Relaxed crystal structures

SrThAsP (R3m), relaxed in r2SCAN+rVV10:
{"group": "R3m", "cell": {"a": 4.303, "c": 21.235}, "sites": [["Sr", "3a", 0, 0, 0], ["Th", "3a", 0, 0, 0.4968], ["As", "3a", 0, 0, 0.2418], ["P", "3a", 0, 0, 0.7575]]}

SrThAs2 (Fd-3m), relaxed in r2SCAN+rVV10:
{"group": "Fd-3m", "origin": 2, "cell": {"a": 12.333}, "sites": [["Sr", "16c", 0, 0, 0], ["Th", "16d", 0.5, 0.5, 0.5], ["As", "32e", 0.2575, 0.2575, 0.2575]]}

SrThAsP (F-43m), relaxed in r2SCAN+rVV10:
{"group": "F-43m", "cell": {"a": 12.199}, "sites": [["Sr", "16e", 0.1234, 0.1234, 0.1234], ["Th", "16e", 0.6267, 0.6267, 0.6267], ["As", "16e", 0.3819, 0.3819, 0.3819], ["P", "16e", 0.8662, 0.8662, 0.8662]]}

SrLaAsS (F-43m), relaxed in r2SCAN:
{"group": "F-43m", "cell": {"a": 12.299}, "sites": [["Sr", "16e", 0.1249, 0.1249, 0.1249], ["La", "16e", 0.6232, 0.6232, 0.6232], ["As", "16e", 0.3796, 0.3796, 0.3796], ["S", "16e", 0.8713, 0.8713, 0.8713]]}

Sr2Th2As3P (R-3m), relaxed in r2SCAN+rVV10:
{"group": "R-3m", "cell": {"a": 8.667, "c": 21.292}, "sites": [["Sr", "3a", 0, 0, 0], ["Sr", "9d", 0.5, 0, 0.5], ["Th", "3b", 0, 0, 0.5], ["Th", "9e", 0.5, 0, 0], ["P", "6c", 0, 0, 0.2603], ["As", "18h", 0.1758, 0.8242, 0.0812]]}

SrThAsN (F-43m), relaxed in r2SCAN+rVV10:
{"group": "F-43m", "cell": {"a": 11.565}, "sites": [["Sr", "16e", 0.1193, 0.1193, 0.1193], ["Th", "16e", 0.6386, 0.6386, 0.6386], ["As", "16e", 0.3791, 0.3791, 0.3791], ["N", "16e", 0.849, 0.849, 0.849]]}

SrThAsP (I41md), relaxed in r2SCAN+rVV10:
{"group": "I4_1md", "cell": {"a": 6.048, "c": 12.278}, "sites": [["Th", "4a", 0, 0, 0], ["Sr", "4a", 0, 0, 0.5064], ["As", "4a", 0, 0, 0.241], ["P", "4a", 0, 0, 0.7662]]}
